Relaxed surfaces of Zr3N4 (Pnma)

Miller indices refer to the conventional cell with roughly a = 9.8 Å, b = 3.3 Å, c = 10.8 Å. A slab's termination, or an adsorbate's site, needn't be the most stable one. Unless it was free, the lattice is the bulk crystal's, which may come from another functional.

A (213) slab (80 N and 60 Zr atoms), relaxed in r2SCAN with the first 51 atoms held:
140
Lattice="11.7927 0 0 5.4806 13.5616 0 0 0 26.2337" pbc="T T F"
Zr 16.453 12.636 11.056
Zr 14.024 5.729 11.223
Zr 5.586 5.373 11.295
Zr 5.067 9.204 11.279
Zr 9.136 4.859 11.412
N 8.255 2.978 11.726
N 5.276 3.072 11.772
N 2.031 3.506 11.85
N 10.845 3.6 11.895
Zr 9.964 1.719 12.209
Zr 1.721 1.205 12.326
Zr 7.721 10.936 12.342
Zr 5.076 0.849 12.398
Zr 8.128 7.504 12.565
N 6.776 9.081 12.622
N 9.698 12.378 12.617
N 7.16 5.516 12.725
N 4.062 5.666 12.712
N 9.754 9.151 12.7
N 12.796 12.407 12.764
Zr 11.483 7.532 12.927
Zr 11.271 10.964 12.869
N 9.958 6.088 13.032
N 13 9.344 13.096
N 6.899 12.83 13.084
N 15.594 12.98 13.071
N 13.056 6.117 13.179
N 4.186 9.414 13.174
Zr 14.626 10.991 13.231
Zr 12.198 4.084 13.398
Zr 3.759 3.728 13.47
Zr 3.24 7.559 13.454
Zr 7.31 3.214 13.587
N 6.428 1.333 13.901
N 3.45 1.428 13.946
N 11.997 1.861 14.024
N 9.018 1.956 14.07
Zr 8.137 0.075 14.384
Zr 5.894 9.292 14.517
Zr 5.375 13.123 14.501
Zr 8.729 12.766 14.573
Zr 6.301 5.859 14.74
N 4.949 7.437 14.796
N 7.871 10.734 14.791
N 5.333 3.871 14.899
N 2.235 4.021 14.887
N 7.927 7.507 14.875
N 10.969 10.762 14.939
Zr 9.444 9.319 15.043
Zr 9.656 5.887 15.102
N 8.131 4.444 15.207
N 5.556 6.58 7.769
Zr 9.39 3.444 8
N 10.587 12.351 8.122
Zr 6.178 0.46 8.237
N 7.955 2.054 8.324
N 10.828 2.171 8.294
Zr 5.358 4.569 8.292
Zr 11.805 10.558 8.443
N 10.803 8.682 8.497
N 13.416 12.503 8.47
N 5.082 2.436 8.611
Zr 9.423 0.461 8.674
N 13.661 9.418 8.715
N 7.657 12.723 8.659
N 7.853 9.022 8.798
Zr 15.15 10.8 8.816
Zr 0.888 0.7 8.945
N 1.751 2.548 8.915
N 16.5 12.605 8.862
Zr 4.17 7.451 9.007
N 4.867 9.44 8.989
Zr 7.259 7.15 9.066
Zr 6.852 10.824 9.119
Zr 11.161 6.688 9.337
N 10.068 4.731 9.401
N 6.918 4.665 9.631
N 12.754 5.4 9.601
N 3.972 5.066 9.7
Zr 9.355 12.7 9.84
Zr 11.949 3.52 9.925
Zr 3.436 2.778 9.98
Zr 9.568 9.099 10.118
Zr 6.859 2.575 10.237
N 6.067 0.461 10.358
N 5.801 7.331 10.501
N 11.669 10.764 10.495
N 8.596 10.92 10.459
N 8.89 7.05 10.56
N 9.129 0.453 10.653
Zr 13.046 12.543 10.723
Zr 13.323 9.12 10.78
N 11.907 1.013 10.935
N 14.81 10.951 10.938
N 3.268 0.916 10.95
N 11.77 7.688 10.95
N 14.882 7.73 11.031
N 6.012 11.061 11.035
N 5.058 11.163 15.227
N 14.098 7.601 15.344
N 13.744 11.491 15.332
N 11.056 7.652 15.398
Zr 10.38 2.345 15.511
N 11.194 4.432 15.471
Zr 5.447 1.606 15.725
Zr 13.047 9.389 15.696
Zr 1.995 2.148 15.809
Zr 13.364 5.785 15.92
N 10.105 13.243 16.039
N 10.335 0.275 16.137
N 7.043 13.461 16.204
N 7.241 0.392 16.333
Zr 11.753 11.989 16.498
Zr 4.026 7.713 16.68
Zr 15.466 11.317 16.687
Zr 4.535 4.226 16.882
N 6.05 9.059 16.857
N 3.703 2.193 17.038
N 6.235 5.859 16.989
Zr 7.494 7.669 17.004
N 14.736 9.468 17.034
Zr 6.792 11.093 16.964
N 3.29 5.774 17.128
N 12.209 2.483 17.225
Zr 7.846 4.449 17.186
N 9.378 5.949 17.358
Zr 10.916 7.626 17.404
N 11.691 9.815 17.441
Zr 11.792 0.374 17.531
N 6.39 2.801 17.538
N 9.091 8.934 17.46
N 9.285 2.83 17.584
Zr 11.112 4.34 17.579
N 12.21 6.016 17.744
Zr 7.781 1.479 17.896
Zr 9.283 13.492 17.85
N 5.243 11.957 18.045
N 8.376 11.696 18.212
N 10.954 12.47 18.461
Zr 10.015 10.528 18.557

A (212) slab (80 N and 60 Zr atoms), relaxed in r2SCAN with the first 50 atoms held:
140
Lattice="11.7927 0 0 3.6537 12.1139 0 0 0 27.5759" pbc="T T F"
N 11.173 7.415 11.531
N 2.359 7.498 11.595
Zr 9.656 5.602 11.69
N 2.235 3.727 11.813
N 5.333 3.582 11.853
Zr 11.791 11.869 12.027
N 8.131 4.2 12.052
N 11.229 4.255 12.192
Zr 13.206 5.723 12.203
Zr 3.548 11.384 12.235
Zr 6.902 11.047 12.369
Zr 10.371 2.295 12.772
Zr 1.933 1.957 12.906
Zr 4.067 7.618 12.938
N 6.044 9.086 12.949
Zr 5.483 1.473 13.114
N 9.142 9.141 13.089
N 3.246 9.614 13.328
N 11.94 9.759 13.289
N 3.122 5.844 13.546
Zr 7.618 7.74 13.451
N 6.1 5.926 13.611
N 10.17 0.22 13.787
N 7.191 0.321 13.816
Zr 4.474 4.282 13.774
Zr 10.972 7.832 13.802
N 8.255 11.792 13.76
N 5.276 11.894 13.788
N 9.346 6.187 13.965
N 12.325 6.27 14.03
Zr 7.829 4.374 14.125
N 12.201 2.5 14.248
N 3.506 2.355 14.287
N 6.304 2.973 14.487
Zr 9.964 10.641 14.462
N 9.402 3.028 14.627
Zr 11.379 4.496 14.638
Zr 13.514 10.157 14.669
Zr 5.076 9.819 14.804
Zr 8.544 1.067 15.206
Zr 11.898 0.73 15.341
Zr 2.241 6.391 15.373
N 4.217 7.859 15.384
Zr 3.656 0.245 15.549
N 7.315 7.913 15.524
N 10.114 8.532 15.723
N 13.212 8.387 15.762
Zr 5.791 6.512 15.886
N 13.088 4.616 15.981
N 4.274 4.699 16.045
Zr 7.556 0.634 7.562
N 12.663 11.582 8.105
Zr 5.633 4.175 8.242
N 9.807 11.475 8.159
Zr 9.368 3.937 8.395
Zr 7.995 10.084 8.382
N 6.865 8.374 8.506
N 6.974 11.818 8.533
N 15.375 12.063 8.597
N 8.245 2.196 8.665
Zr 11.307 9.98 8.79
N 10.864 2.868 8.858
N 9.755 8.459 8.886
N 4.041 8.638 9.027
Zr 14.592 10.248 9.025
N 5.386 2.412 9.124
Zr 8.158 6.938 9.143
N 12.906 8.592 9.177
N 2.03 2.536 9.257
N 7.215 4.861 9.303
N 4.261 5.024 9.288
Zr 10.133 1.007 9.493
N 9.93 5.579 9.47
Zr 11.614 6.921 9.537
Zr 1.676 0.46 9.558
Zr 4.892 0.438 9.845
Zr 3.202 6.919 9.767
N 13.053 5.559 9.896
Zr 12.349 3.485 10.232
Zr 5.717 8.9 10.254
Zr 3.606 3.236 10.367
N 7.942 10.325 10.526
Zr 7.301 2.632 10.653
N 11.061 10.316 10.723
N 5.066 10.817 10.897
N 13.757 10.954 10.867
N 4.95 7.088 11.075
Zr 9.462 9.029 11.104
N 7.98 7.168 11.16
N 6.436 0.869 11.306
N 9.024 1.545 11.283
Zr 6.214 5.455 11.328
N 3.497 1.033 11.368
N 11.94 1.424 11.379
Zr 12.9 9.106 11.491
Zr 2.546 3.008 16.085
Zr 9.233 6.659 16.248
N 3.506 10.69 16.197
N 11.95 11.081 16.208
N 6.422 10.569 16.293
N 9.01 11.244 16.27
N 7.466 4.945 16.416
Zr 5.985 3.085 16.472
N 10.496 5.026 16.501
N 1.689 1.16 16.709
N 10.38 1.297 16.679
N 4.386 1.798 16.853
Zr 8.146 9.482 16.923
N 7.505 1.789 17.05
Zr 11.841 8.878 17.209
Zr 9.729 3.214 17.322
Zr 3.097 8.629 17.344
N 2.393 6.555 17.68
Zr 10.554 11.676 17.731
Zr 12.244 5.195 17.809
Zr 3.832 5.193 18.038
Zr 13.771 11.654 18.018
N 5.516 6.535 18.106
Zr 5.314 11.107 18.083
N 11.186 7.09 18.288
N 8.231 7.252 18.272
N 13.416 9.578 18.319
N 2.54 3.522 18.399
Zr 7.288 5.176 18.433
N 11.405 3.475 18.549
N 10.061 9.702 18.451
Zr 0.854 1.866 18.551
N 5.692 3.655 18.69
N 4.582 9.246 18.717
Zr 4.14 2.134 18.786
N 7.201 9.918 18.911
N 0.071 0.05 18.979
N 8.473 0.296 19.042
N 8.581 3.74 19.07
Zr 7.452 2.03 19.193
Zr 6.079 8.177 19.181
Zr 9.813 7.939 19.334
N 5.64 0.639 19.417
N 2.783 0.532 19.471
Zr 7.89 11.48 20.014
